Relaxed structures from a DFT study of these cases:
- a single Cu adatom on hydroxylated α-Al2O3(0001), with 15.3 bridging OH per nm²
- a 2-atom Cu cluster on hydroxylated α-Al2O3(0001), with 15.3 bridging OH per nm²
- a 3-atom Cu cluster on hydroxylated α-Al2O3(0001), with 15.3 bridging OH per nm²
- a 4-atom Cu cluster on hydroxylated α-Al2O3(0001), with 15.3 bridging OH per nm²
- a 5-atom Cu cluster on hydroxylated α-Al2O3(0001), with 15.3 bridging OH per nm²
- a 6-atom Cu cluster on hydroxylated α-Al2O3(0001), with 15.3 bridging OH per nm²

They can include metastable forms and reference structures, such as a clean host or a free molecule. Learned potentials proposed many of the starting structures, and made any amorphous part.

A slab (Al49CuH21O84, net moment 1 μB), relaxed in rev-vdW-DF2 with the first 35 atoms held:
155
Lattice="12.5758 0 0 -6.2879 10.891 0 0 0 26" pbc="T T F"
Al 0.001 0 2
Al 8.085 1.556 2
Al 3.594 3.112 2
Al -0.897 4.668 2
Al 7.187 6.224 2
Al 2.696 7.78 2
Al -1.796 9.336 2
O 11.002 0.59 2.137
O 1.299 1.069 2.137
O 3.871 1.453 2.137
O 6.511 2.146 2.137
O 9.383 2.625 2.137
O -0.621 3.009 2.137
O 2.019 3.702 2.137
O 4.892 4.181 2.137
O 7.464 4.565 2.137
O -2.472 5.258 2.137
O 0.401 5.737 2.137
O 2.972 6.121 2.137
O 5.612 6.814 2.137
O -4.091 7.293 2.137
O -1.519 7.677 2.137
O 1.121 8.369 2.137
O 3.994 8.848 2.137
O 6.565 9.233 2.137
O -3.37 9.925 2.137
O -0.498 10.404 2.137
O 2.074 10.788 2.137
Al 5.39 1.038 3.002
Al 0.899 2.594 3.002
Al 8.984 4.149 3.002
Al 4.492 5.705 3.002
Al 0.001 7.261 3.002
Al -4.49 8.817 3.002
Al 3.594 10.373 3.002
Al 2.695 0.52 3.302
Al 10.78 2.075 3.301
Al 6.288 3.63 3.301
Al 1.797 5.186 3.302
Al -2.693 6.743 3.3
Al 5.389 8.299 3.3
Al 0.899 9.854 3.3
O 4.273 0.066 4.3
O 6.788 0.557 4.297
O 9.599 0.934 4.297
O -0.218 1.622 4.3
O 2.298 2.112 4.298
O 5.108 2.491 4.298
O 7.867 3.179 4.3
O 10.382 3.669 4.297
O 0.617 4.045 4.298
O 3.376 4.734 4.301
O 5.891 5.226 4.299
O 8.702 5.603 4.298
O -1.116 6.289 4.3
O 1.399 6.78 4.297
O 4.212 7.157 4.301
O 6.968 7.846 4.3
O -3.093 8.335 4.299
O -0.282 8.713 4.298
O 2.476 9.402 4.298
O 4.993 9.892 4.298
O -4.774 10.268 4.3
Al 0 0 5.18
Al 8.084 1.555 5.18
Al 3.595 3.111 5.181
Al -0.895 4.665 5.181
Al 7.189 6.223 5.169
Al 2.693 7.778 5.178
Al -1.794 9.334 5.18
Al 5.387 1.038 5.641
Al 0.897 2.592 5.643
Al 8.984 4.147 5.64
Al 4.489 5.706 5.644
Al -0.003 7.26 5.642
Al -4.491 8.819 5.638
Al 3.588 10.378 5.638
O 8.358 0.12 6.501
O 11.187 0.479 6.503
O 1.114 0.959 6.506
O 3.868 1.676 6.504
O 6.693 2.035 6.507
O 9.199 2.519 6.505
O -0.623 3.23 6.503
O 2.203 3.59 6.507
O 4.709 4.077 6.508
O 7.458 4.785 6.497
O -2.288 5.147 6.506
O 0.217 5.63 6.506
O 2.97 6.344 6.503
O 5.802 6.711 6.517
O 8.299 7.188 6.512
O -1.523 7.899 6.502
O 1.302 8.257 6.506
O 3.801 8.744 6.496
O 6.562 9.444 6.509
O -3.186 9.814 6.505
O -0.682 10.298 6.504
Al 2.699 0.517 7.44
Al 10.782 2.072 7.438
Al 6.287 3.623 7.442
Al 1.799 5.184 7.44
Al -2.683 6.739 7.441
Al 5.366 8.308 7.419
Al 0.9 9.852 7.437
Al 12.556 0.021 7.781
Al 8.062 1.576 7.777
Al 3.569 3.131 7.781
Al -0.919 4.687 7.779
Al 7.18 6.218 7.752
Al 2.668 7.798 7.778
Al -1.816 9.357 7.776
O 9.606 1.086 8.626
O 5.114 2.647 8.631
O 0.625 4.196 8.627
O 8.714 5.749 8.621
O 4.228 7.32 8.621
H 7.596 8.42 8.646
O -0.275 8.862 8.625
O 5.121 9.779 8.643
O -4.763 10.409 8.618
O 6.924 0.445 8.668
H 4.837 0.61 8.718
O -0.418 1.545 8.691
O 2.431 1.998 8.667
H 0.344 2.166 8.719
O 7.664 3.104 8.687
O 10.519 3.556 8.669
H 8.427 3.724 8.716
O 3.175 4.659 8.69
O 6.031 5.128 8.667
H 3.938 5.279 8.718
O -1.315 6.215 8.689
O 1.54 6.667 8.674
H -0.555 6.839 8.718
O 6.832 7.785 8.707
O -2.964 8.228 8.659
O 2.276 9.327 8.684
H 3.038 9.95 8.705
O -2.214 10.881 8.69
H 7.315 0.159 9.509
H 9.774 1.341 9.543
H 2.809 1.711 9.513
H 5.283 2.902 9.549
H -1.667 3.272 9.511
H 0.794 4.454 9.544
H 6.395 4.861 9.527
H 8.868 5.978 9.549
H 1.934 6.385 9.515
H -2.616 7.959 9.524
H -0.105 9.112 9.543
H -4.601 10.615 9.55
H 4.374 7.555 9.556
H 5.391 9.543 9.551
Cu 6.517 7.665 10.679

A slab (Al49Cu2H21O84), relaxed in r2SCAN+rVV10 with the first 35 atoms held:
156
Lattice="12.5758 0 0 -6.2879 10.891 0 0 0 26" pbc="T T F"
Al 0.001 0 2
Al 8.085 1.556 2
Al 3.594 3.112 2
Al -0.897 4.668 2
Al 7.187 6.224 2
Al 2.696 7.78 2
Al -1.796 9.336 2
O 11.002 0.59 2.137
O 1.299 1.069 2.137
O 3.871 1.453 2.137
O 6.511 2.146 2.137
O 9.383 2.625 2.137
O -0.621 3.009 2.137
O 2.019 3.702 2.137
O 4.892 4.181 2.137
O 7.464 4.565 2.137
O -2.472 5.258 2.137
O 0.401 5.737 2.137
O 2.972 6.121 2.137
O 5.612 6.814 2.137
O -4.091 7.293 2.137
O -1.519 7.677 2.137
O 1.121 8.369 2.137
O 3.994 8.848 2.137
O 6.565 9.233 2.137
O -3.37 9.925 2.137
O -0.498 10.404 2.137
O 2.074 10.788 2.137
Al 5.39 1.038 3.002
Al 0.899 2.594 3.002
Al 8.984 4.149 3.002
Al 4.492 5.705 3.002
Al 0.001 7.261 3.002
Al -4.49 8.817 3.002
Al 3.594 10.373 3.002
Al 2.698 0.518 3.281
Al 10.779 2.077 3.28
Al 6.29 3.631 3.28
Al 1.796 5.188 3.281
Al -2.693 6.743 3.282
Al 5.391 8.296 3.28
Al 0.897 9.854 3.282
O 4.276 0.067 4.283
O 6.79 0.559 4.279
O 9.598 0.93 4.279
O -0.215 1.619 4.279
O 2.298 2.116 4.277
O 5.107 2.489 4.279
O 7.871 3.177 4.277
O 10.384 3.669 4.276
O 0.614 4.044 4.279
O 3.376 4.734 4.281
O 5.889 5.228 4.276
O 8.699 5.6 4.277
O -1.113 6.291 4.277
O 1.398 6.785 4.28
O 4.205 7.157 4.281
O 6.97 7.844 4.282
O -3.092 8.339 4.279
O -0.284 8.714 4.282
O 2.479 9.4 4.281
O 4.991 9.892 4.277
O -4.776 10.266 4.278
Al 8.085 1.557 5.149
Al 3.596 3.111 5.147
Al -6.287 10.888 5.138
Al -0.898 4.674 5.157
Al 7.189 6.218 5.152
Al 2.689 7.78 5.151
Al -1.794 9.336 5.163
Al 5.393 1.039 5.619
Al 0.902 2.595 5.603
Al 8.986 4.149 5.61
Al 4.487 5.708 5.608
Al -0.005 7.268 5.618
Al -4.487 8.809 5.613
Al 3.587 10.368 5.604
O 8.366 0.112 6.469
O 11.187 0.472 6.465
O 1.122 0.957 6.456
O 3.867 1.686 6.468
O 6.708 2.039 6.463
O 9.205 2.51 6.461
O -0.613 3.224 6.458
O 2.202 3.59 6.467
O 4.708 4.076 6.457
O 7.461 4.785 6.46
O -2.282 5.139 6.456
O 0.207 5.631 6.466
O 2.962 6.348 6.462
O 5.796 6.698 6.463
O 8.299 7.181 6.471
O -1.523 7.895 6.467
O 1.301 8.267 6.482
O 3.806 8.741 6.47
O 6.557 9.449 6.465
O -3.186 9.807 6.465
O -0.689 10.305 6.474
Al 2.707 0.513 7.374
Al 10.813 2.089 7.383
Al 6.287 3.63 7.375
Al 1.786 5.195 7.383
Al -2.681 6.731 7.393
Al 5.384 8.282 7.379
Al 0.889 9.879 7.427
Al 8.109 1.561 7.713
Al 3.581 3.148 7.715
Al -0.91 4.647 7.743
Al 7.17 6.249 7.729
Al 2.672 7.784 7.717
Al -1.81 9.345 7.747
Al 6.289 10.886 7.694
H 10.065 0.222 8.524
H 8.447 3.771 8.544
O 4.047 0.006 8.606
O 6.963 0.489 8.583
O 9.678 1.109 8.603
O -0.397 1.503 8.608
H 0.433 1.994 8.627
O 2.407 2.047 8.621
O 5.116 2.669 8.568
O 7.71 3.127 8.601
O 10.514 3.532 8.555
O 0.64 4.338 8.611
O 3.173 4.678 8.599
O 6.039 5.114 8.597
H 3.929 5.287 8.631
O 8.709 5.76 8.558
O -1.336 6.169 8.626
O 1.48 6.709 8.591
O 4.212 7.325 8.558
O 6.746 7.78 8.619
O -2.939 8.212 8.609
O -0.281 9.024 8.636
O 5.088 9.812 8.6
O -4.762 10.432 8.556
H 4.814 0.6 8.656
H -0.495 6.643 8.661
H 7.506 8.385 8.653
O 2.223 9.249 8.66
H 1.033 3.579 9.041
H 0.137 8.243 9
H 2.975 9.74 8.986
H 1.739 6.334 9.438
H 7.15 0.253 9.498
H 2.789 1.748 9.452
H 5.273 2.878 9.491
H 10.584 3.297 9.491
H 6.36 4.873 9.471
H 8.905 5.9 9.485
H 4.408 7.462 9.484
H -2.588 7.959 9.467
H 5.434 9.565 9.463
H -4.577 10.623 9.475
Cu 9.602 1.467 10.723
Cu 7.86 2.838 10.733

A slab (Al49Cu2H21O84), relaxed in r2SCAN+rVV10 with the first 35 atoms held:
156
Lattice="12.5758 0 0 -6.2879 10.891 0 0 0 26" pbc="T T F"
Al 0.001 0 2
Al 8.085 1.556 2
Al 3.594 3.112 2
Al -0.897 4.668 2
Al 7.187 6.224 2
Al 2.696 7.78 2
Al -1.796 9.336 2
O 11.002 0.59 2.137
O 1.299 1.069 2.137
O 3.871 1.453 2.137
O 6.511 2.146 2.137
O 9.383 2.625 2.137
O -0.621 3.009 2.137
O 2.019 3.702 2.137
O 4.892 4.181 2.137
O 7.464 4.565 2.137
O -2.472 5.258 2.137
O 0.401 5.737 2.137
O 2.972 6.121 2.137
O 5.612 6.814 2.137
O -4.091 7.293 2.137
O -1.519 7.677 2.137
O 1.121 8.369 2.137
O 3.994 8.848 2.137
O 6.565 9.233 2.137
O -3.37 9.925 2.137
O -0.498 10.404 2.137
O 2.074 10.788 2.137
Al 5.39 1.038 3.002
Al 0.899 2.594 3.002
Al 8.984 4.149 3.002
Al 4.492 5.705 3.002
Al 0.001 7.261 3.002
Al -4.49 8.817 3.002
Al 3.594 10.373 3.002
Al 2.695 0.52 3.28
Al 10.78 2.075 3.279
Al 6.288 3.63 3.279
Al 1.797 5.186 3.28
Al -2.692 6.742 3.278
Al 5.389 8.299 3.279
Al 0.898 9.854 3.279
O 4.275 0.065 4.28
O 6.788 0.56 4.277
O 9.597 0.933 4.277
O -0.215 1.621 4.28
O 2.298 2.115 4.279
O 5.106 2.49 4.278
O 7.869 3.178 4.28
O 10.382 3.671 4.277
O 0.615 4.044 4.278
O 3.379 4.733 4.281
O 5.89 5.229 4.28
O 8.7 5.601 4.278
O -1.114 6.288 4.28
O 1.399 6.782 4.276
O 4.21 7.156 4.281
O 6.97 7.844 4.281
O -3.093 8.338 4.279
O -0.284 8.711 4.277
O 2.478 9.401 4.278
O 4.993 9.894 4.278
O -4.777 10.266 4.281
Al 7.19 6.222 5.141
Al -0.001 0.001 5.154
Al 8.084 1.555 5.153
Al 3.595 3.111 5.155
Al -0.895 4.665 5.154
Al 2.693 7.778 5.15
Al -1.794 9.334 5.153
Al 5.387 1.038 5.612
Al 0.898 2.592 5.613
Al 8.985 4.146 5.609
Al 4.489 5.707 5.614
Al -0.002 7.26 5.611
Al -4.492 8.819 5.607
Al 3.588 10.378 5.608
O 8.359 0.122 6.462
O 11.188 0.477 6.463
O 1.113 0.959 6.468
O 3.87 1.678 6.466
O 6.693 2.034 6.468
O 9.197 2.519 6.465
O -0.621 3.231 6.464
O 2.204 3.589 6.468
O 4.708 4.078 6.469
O 7.46 4.785 6.457
O -2.286 5.144 6.466
O 0.215 5.631 6.467
O 2.97 6.345 6.463
O 5.801 6.709 6.481
O 8.299 7.186 6.469
O -1.521 7.9 6.463
O 1.303 8.255 6.465
O 3.799 8.743 6.456
O 6.562 9.446 6.471
O -3.187 9.812 6.467
O -0.685 10.298 6.465
Al 2.699 0.517 7.394
Al 10.781 2.071 7.391
Al 6.286 3.624 7.395
Al 1.799 5.184 7.395
Al -2.682 6.739 7.391
Al 5.365 8.308 7.374
Al 0.899 9.852 7.391
Al 12.558 0.02 7.728
Al 8.062 1.575 7.724
Al 3.57 3.131 7.728
Al -0.916 4.684 7.725
Al 7.185 6.215 7.696
Al 2.668 7.796 7.721
Al -1.816 9.356 7.724
O 6.933 0.444 8.606
O 9.603 1.1 8.569
O -0.424 1.538 8.629
O 2.442 1.996 8.607
O 5.112 2.666 8.575
O 7.66 3.099 8.624
O -2.045 3.554 8.609
H 8.417 3.709 8.65
O 0.622 4.209 8.57
O 3.169 4.652 8.628
O 6.049 5.13 8.613
O 8.716 5.762 8.559
O -1.319 6.208 8.626
O 1.55 6.666 8.612
O 4.22 7.338 8.569
O 6.837 7.781 8.629
O -2.952 8.225 8.6
H 7.591 8.41 8.578
O -0.277 8.876 8.566
O 2.27 9.321 8.62
O 5.131 9.778 8.581
H 3.021 9.938 8.642
O -4.765 10.422 8.565
O -2.218 10.875 8.628
H 4.824 0.597 8.657
H 0.329 2.153 8.658
H 3.92 5.268 8.668
H -0.566 6.823 8.657
H 7.311 0.168 9.445
H 2.812 1.72 9.449
H -1.662 3.275 9.444
H 9.765 1.351 9.478
H 5.271 2.918 9.485
H 0.791 4.46 9.478
H 6.408 4.853 9.461
H 8.893 5.957 9.48
H 1.932 6.397 9.451
H 4.317 7.571 9.503
H -2.603 7.958 9.454
H -0.107 9.117 9.477
H 5.341 9.572 9.5
H -4.608 10.635 9.485
Cu 6.362 7.615 10.487
Cu 5.508 7.588 12.51

A slab (Al49Cu2H21O84), relaxed in r2SCAN+rVV10 with the first 35 atoms held:
156
Lattice="12.5758 0 0 -6.2879 10.891 0 0 0 26" pbc="T T F"
Al 0.001 0 2
Al 8.085 1.556 2
Al 3.594 3.112 2
Al -0.897 4.668 2
Al 7.187 6.224 2
Al 2.696 7.78 2
Al -1.796 9.336 2
O 11.002 0.59 2.137
O 1.299 1.069 2.137
O 3.871 1.453 2.137
O 6.511 2.146 2.137
O 9.383 2.625 2.137
O -0.621 3.009 2.137
O 2.019 3.702 2.137
O 4.892 4.181 2.137
O 7.464 4.565 2.137
O -2.472 5.258 2.137
O 0.401 5.737 2.137
O 2.972 6.121 2.137
O 5.612 6.814 2.137
O -4.091 7.293 2.137
O -1.519 7.677 2.137
O 1.121 8.369 2.137
O 3.994 8.848 2.137
O 6.565 9.233 2.137
O -3.37 9.925 2.137
O -0.498 10.404 2.137
O 2.074 10.788 2.137
Al 5.39 1.038 3.002
Al 0.899 2.594 3.002
Al 8.984 4.149 3.002
Al 4.492 5.705 3.002
Al 0.001 7.261 3.002
Al -4.49 8.817 3.002
Al 3.594 10.373 3.002
Al 2.695 0.518 3.279
Al 10.78 2.074 3.28
Al 6.29 3.631 3.278
Al 1.796 5.188 3.279
Al -2.694 6.743 3.279
Al 5.39 8.299 3.28
Al 0.899 9.854 3.279
O 4.276 0.066 4.28
O 6.789 0.559 4.277
O 9.598 0.932 4.278
O -0.215 1.621 4.281
O 2.297 2.118 4.28
O 5.107 2.489 4.278
O 7.869 3.176 4.28
O 10.382 3.67 4.276
O 0.617 4.044 4.281
O 3.377 4.733 4.281
O 5.889 5.226 4.278
O 8.698 5.6 4.277
O -1.115 6.289 4.277
O 1.4 6.782 4.278
O 4.206 7.154 4.281
O 6.97 7.845 4.28
O -3.093 8.339 4.277
O -0.284 8.712 4.278
O 2.48 9.401 4.279
O 4.992 9.894 4.279
O -4.775 10.269 4.279
Al 3.597 3.111 5.142
Al -0.9 4.667 5.15
Al 0.002 -0.001 5.155
Al 8.088 1.554 5.153
Al 7.189 6.222 5.152
Al 2.694 7.78 5.154
Al -1.797 9.334 5.153
Al 5.392 1.034 5.609
Al 0.896 2.595 5.614
Al 8.98 4.148 5.61
Al 4.491 5.708 5.607
Al -0.005 7.266 5.608
Al -4.494 8.818 5.612
Al 3.592 10.372 5.613
O 8.361 0.119 6.464
O 11.187 0.477 6.468
O 1.115 0.967 6.469
O 3.867 1.674 6.458
O 6.696 2.033 6.465
O 9.198 2.519 6.467
O -0.622 3.233 6.464
O 2.208 3.597 6.482
O 4.706 4.075 6.469
O 7.462 4.788 6.462
O -2.29 5.144 6.465
O 0.206 5.632 6.455
O 2.969 6.334 6.471
O 5.796 6.7 6.467
O 8.298 7.187 6.464
O -1.522 7.901 6.462
O 1.307 8.257 6.463
O 3.808 8.738 6.468
O 6.565 9.457 6.466
O -3.188 9.813 6.468
O -0.684 10.299 6.466
Al 2.693 0.513 7.395
Al 10.782 2.072 7.395
Al 6.301 3.628 7.39
Al 1.772 5.197 7.375
Al -2.694 6.74 7.39
Al 5.394 8.297 7.395
Al 0.9 9.85 7.391
Al 12.553 0.02 7.727
Al 8.066 1.573 7.724
Al 3.592 3.104 7.697
Al -0.925 4.685 7.721
Al 7.167 6.244 7.723
Al 2.677 7.799 7.729
Al -1.819 9.354 7.724
O 6.937 0.443 8.609
H 4.824 0.597 8.649
O 9.605 1.098 8.57
O -0.424 1.541 8.628
O 2.456 2.018 8.614
O 5.124 2.65 8.559
O 7.664 3.097 8.626
O -2.044 3.555 8.612
O 0.626 4.227 8.57
O 3.246 4.669 8.629
O 6.031 5.113 8.6
H 4 5.297 8.575
O 8.705 5.764 8.566
O -1.324 6.21 8.619
O 1.536 6.667 8.579
H -0.573 6.827 8.64
O 4.218 7.311 8.564
O 6.765 7.763 8.628
O -2.947 8.223 8.607
O -0.278 8.879 8.569
O 2.271 9.318 8.629
O 5.138 9.776 8.607
O -4.769 10.445 8.575
O -2.221 10.878 8.624
H 0.326 2.157 8.668
H 8.417 3.711 8.656
H 7.519 8.376 8.657
H 3.024 9.933 8.658
H 7.32 0.164 9.444
H -2.567 7.945 9.444
H 5.507 9.499 9.449
H 9.775 1.346 9.478
H 2.82 1.737 9.459
H 5.302 2.849 9.479
H -1.663 3.287 9.452
H 0.721 4.466 9.503
H 6.384 4.845 9.452
H 8.876 6.006 9.476
H 1.734 6.466 9.503
H 4.373 7.52 9.486
H -0.115 9.129 9.478
H -4.61 10.695 9.485
Cu 2.754 4.551 10.487
Cu 1.848 4.624 12.486

A slab (Al49Cu2H21O84), relaxed in PBEsol with the first 35 atoms held:
156
Lattice="12.5758 0 0 -6.2879 10.891 0 0 0 26" pbc="T T F"
Al 0.001 0 2
Al 8.085 1.556 2
Al 3.594 3.112 2
Al -0.897 4.668 2
Al 7.187 6.224 2
Al 2.696 7.78 2
Al -1.796 9.336 2
O 11.002 0.59 2.137
O 1.299 1.069 2.137
O 3.871 1.453 2.137
O 6.511 2.146 2.137
O 9.383 2.625 2.137
O -0.621 3.009 2.137
O 2.019 3.702 2.137
O 4.892 4.181 2.137
O 7.464 4.565 2.137
O -2.472 5.258 2.137
O 0.401 5.737 2.137
O 2.972 6.121 2.137
O 5.612 6.814 2.137
O -4.091 7.293 2.137
O -1.519 7.677 2.137
O 1.121 8.369 2.137
O 3.994 8.848 2.137
O 6.565 9.233 2.137
O -3.37 9.925 2.137
O -0.498 10.404 2.137
O 2.074 10.788 2.137
Al 5.39 1.038 3.002
Al 0.899 2.594 3.002
Al 8.984 4.149 3.002
Al 4.492 5.705 3.002
Al 0.001 7.261 3.002
Al -4.49 8.817 3.002
Al 3.594 10.373 3.002
Al 2.698 0.518 3.292
Al 10.779 2.077 3.292
Al 6.291 3.631 3.294
Al 1.796 5.188 3.291
Al -2.693 6.743 3.294
Al 5.391 8.296 3.293
Al 0.897 9.855 3.294
O 4.274 0.07 4.293
O 6.791 0.556 4.289
O 9.601 0.931 4.288
O -0.217 1.622 4.289
O 2.298 2.113 4.287
O 5.11 2.489 4.288
O 7.872 3.18 4.29
O 10.384 3.667 4.287
O 0.618 4.044 4.287
O 3.376 4.736 4.292
O 5.889 5.226 4.286
O 8.704 5.601 4.287
O -1.114 6.293 4.286
O 1.398 6.782 4.286
O 4.209 7.157 4.29
O 6.969 7.846 4.296
O -3.093 8.337 4.289
O -0.282 8.714 4.289
O 2.478 9.405 4.29
O 4.99 9.891 4.289
O -4.774 10.265 4.289
Al 0.002 -0.001 5.15
Al 8.087 1.557 5.166
Al 3.599 3.111 5.162
Al -0.898 4.674 5.167
Al 7.193 6.216 5.17
Al 2.689 7.781 5.159
Al -1.794 9.336 5.178
Al 5.393 1.039 5.631
Al 0.905 2.595 5.613
Al 8.989 4.149 5.63
Al 4.49 5.704 5.62
Al -0.007 7.268 5.624
Al -4.487 8.809 5.627
Al 3.588 10.373 5.618
O 8.374 0.119 6.494
O 11.177 0.479 6.496
O 1.119 0.956 6.474
O 3.865 1.688 6.489
O 6.708 2.036 6.478
O 9.213 2.508 6.487
O -0.607 3.227 6.473
O 2.205 3.592 6.485
O 4.716 4.076 6.479
O 7.466 4.792 6.479
O -2.276 5.14 6.479
O 0.21 5.634 6.479
O 2.96 6.349 6.479
O 5.796 6.695 6.486
O 8.301 7.186 6.496
O -1.52 7.897 6.485
O 1.301 8.266 6.489
O 3.805 8.74 6.483
O 6.549 9.452 6.487
O -3.184 9.807 6.487
O -0.686 10.305 6.49
Al 2.706 0.51 7.392
Al 10.814 2.104 7.408
Al 6.306 3.628 7.412
Al 1.787 5.196 7.397
Al -2.675 6.735 7.422
Al 5.377 8.277 7.394
Al 0.902 9.879 7.44
Al 3.588 3.159 7.743
Al 2.66 7.778 7.736
Al 6.277 10.887 7.718
Al 8.09 1.569 7.751
Al -0.897 4.653 7.764
Al 7.172 6.254 7.764
Al -1.792 9.35 7.778
O 4.049 0.021 8.639
O 6.945 0.474 8.614
O -0.402 1.502 8.64
O 5.113 2.652 8.596
O 7.693 3.107 8.636
O 10.528 3.544 8.598
H 8.443 3.75 8.65
O 0.66 4.337 8.646
O 3.178 4.7 8.624
O 6.049 5.109 8.648
H 3.948 5.315 8.645
O 8.716 5.761 8.593
O 1.444 6.725 8.625
O 4.208 7.307 8.579
O 6.735 7.802 8.65
O 5.037 9.834 8.637
O -4.769 10.418 8.584
H 4.823 0.634 8.669
O 9.652 1.155 8.702
H 0.456 1.971 8.674
O 2.38 2.063 8.651
O -1.323 6.173 8.664
H -0.455 6.627 8.697
O -2.927 8.216 8.65
H 7.503 8.424 8.669
O -0.25 9.011 8.668
O 2.268 9.275 8.673
H 10.122 0.286 8.755
H 3.136 9.713 8.751
H 1.088 3.518 8.949
H 0.179 8.172 8.921
H 7.179 0.16 9.504
H 2.783 1.749 9.479
H 5.319 2.878 9.514
H -1.867 3.283 9.526
H 6.464 4.798 9.471
H 8.924 5.926 9.523
H 1.717 6.307 9.461
H 4.399 7.473 9.512
H -2.522 7.931 9.487
H 5.392 9.571 9.504
H -4.576 10.628 9.507
Cu 9.404 1.776 10.536
Cu 9.214 2.565 12.578

A slab (Al49Cu2H21O84), relaxed in rev-vdW-DF2 with the first 35 atoms held:
156
Lattice="12.5758 0 0 -6.2879 10.891 0 0 0 26" pbc="T T F"
Al 0.001 0 2
Al 8.085 1.556 2
Al 3.594 3.112 2
Al -0.897 4.668 2
Al 7.187 6.224 2
Al 2.696 7.78 2
Al -1.796 9.336 2
O 11.002 0.59 2.137
O 1.299 1.069 2.137
O 3.871 1.453 2.137
O 6.511 2.146 2.137
O 9.383 2.625 2.137
O -0.621 3.009 2.137
O 2.019 3.702 2.137
O 4.892 4.181 2.137
O 7.464 4.565 2.137
O -2.472 5.258 2.137
O 0.401 5.737 2.137
O 2.972 6.121 2.137
O 5.612 6.814 2.137
O -4.091 7.293 2.137
O -1.519 7.677 2.137
O 1.121 8.369 2.137
O 3.994 8.848 2.137
O 6.565 9.233 2.137
O -3.37 9.925 2.137
O -0.498 10.404 2.137
O 2.074 10.788 2.137
Al 5.39 1.038 3.002
Al 0.899 2.594 3.002
Al 8.984 4.149 3.002
Al 4.492 5.705 3.002
Al 0.001 7.261 3.002
Al -4.49 8.817 3.002
Al 3.594 10.373 3.002
Al 2.698 0.518 3.3
Al 10.779 2.077 3.299
Al 6.29 3.631 3.301
Al 1.796 5.188 3.3
Al -2.693 6.743 3.302
Al 5.391 8.296 3.3
Al 0.897 9.854 3.302
O 4.273 0.068 4.303
O 6.792 0.555 4.298
O 9.6 0.932 4.299
O -0.218 1.621 4.299
O 2.299 2.113 4.297
O 5.109 2.489 4.297
O 7.871 3.179 4.299
O 10.386 3.667 4.296
O 0.618 4.046 4.297
O 3.375 4.735 4.302
O 5.891 5.226 4.296
O 8.703 5.602 4.297
O -1.114 6.292 4.297
O 1.399 6.782 4.297
O 4.208 7.158 4.301
O 6.968 7.845 4.305
O -3.092 8.337 4.299
O -0.282 8.715 4.3
O 2.478 9.402 4.301
O 4.992 9.891 4.299
O -4.774 10.267 4.299
Al 0.002 -0.001 5.165
Al 8.086 1.556 5.179
Al 3.6 3.11 5.177
Al -0.898 4.673 5.181
Al 7.192 6.217 5.183
Al 2.69 7.78 5.175
Al -1.794 9.335 5.191
Al 5.393 1.037 5.646
Al 0.906 2.596 5.63
Al 8.987 4.149 5.644
Al 4.491 5.704 5.637
Al -0.006 7.268 5.643
Al -4.488 8.81 5.643
Al 3.588 10.371 5.634
O 8.373 0.115 6.516
O 11.176 0.48 6.516
O 1.121 0.958 6.495
O 3.866 1.684 6.508
O 6.706 2.036 6.495
O 9.214 2.51 6.505
O -0.609 3.227 6.492
O 2.205 3.592 6.508
O 4.717 4.075 6.5
O 7.465 4.79 6.499
O -2.28 5.141 6.499
O 0.212 5.634 6.504
O 2.962 6.346 6.501
O 5.795 6.698 6.507
O 8.301 7.186 6.514
O -1.522 7.894 6.507
O 1.3 8.266 6.513
O 3.807 8.741 6.507
O 6.55 9.451 6.508
O -3.187 9.808 6.507
O -0.685 10.303 6.511
Al 2.707 0.511 7.42
Al 10.811 2.105 7.428
Al 6.307 3.626 7.436
Al 1.79 5.194 7.428
Al -2.679 6.734 7.445
Al 5.38 8.279 7.424
Al 0.899 9.877 7.469
Al 6.279 10.89 7.745
Al 8.089 1.569 7.772
Al 3.591 3.153 7.77
Al -0.9 4.656 7.789
Al 7.171 6.25 7.787
Al 2.664 7.778 7.765
Al -1.799 9.348 7.803
O 6.944 0.477 8.64
O 5.118 2.648 8.623
O 10.526 3.546 8.628
O 8.714 5.758 8.623
O 4.211 7.312 8.614
O -4.769 10.423 8.616
O 4.052 0.015 8.668
H 4.826 0.622 8.711
O 9.648 1.153 8.724
O -0.402 1.509 8.665
H 0.445 1.991 8.7
O 2.391 2.058 8.684
O 7.694 3.103 8.661
H 8.442 3.742 8.691
O 0.651 4.336 8.676
O 3.182 4.69 8.659
O 6.041 5.112 8.673
H 3.951 5.301 8.693
O -1.328 6.175 8.692
H -0.471 6.642 8.736
O 1.461 6.718 8.659
O 6.743 7.795 8.681
O -2.94 8.22 8.677
H 7.512 8.41 8.711
O -0.262 9.015 8.699
O 2.256 9.266 8.712
O 5.05 9.833 8.67
H 10.101 0.279 8.755
H 3.103 9.716 8.855
H 1.067 3.543 9.046
H 0.158 8.202 9.021
H 7.151 0.189 9.545
H 2.782 1.755 9.521
H 5.32 2.855 9.547
H 6.424 4.823 9.518
H 1.733 6.326 9.506
H 4.396 7.473 9.549
H -2.569 7.958 9.535
H 5.396 9.588 9.546
H -4.585 10.626 9.543
H -1.848 3.292 9.55
H 8.911 5.928 9.555
Cu 9.393 1.677 10.62
Cu 9.079 2.353 12.714
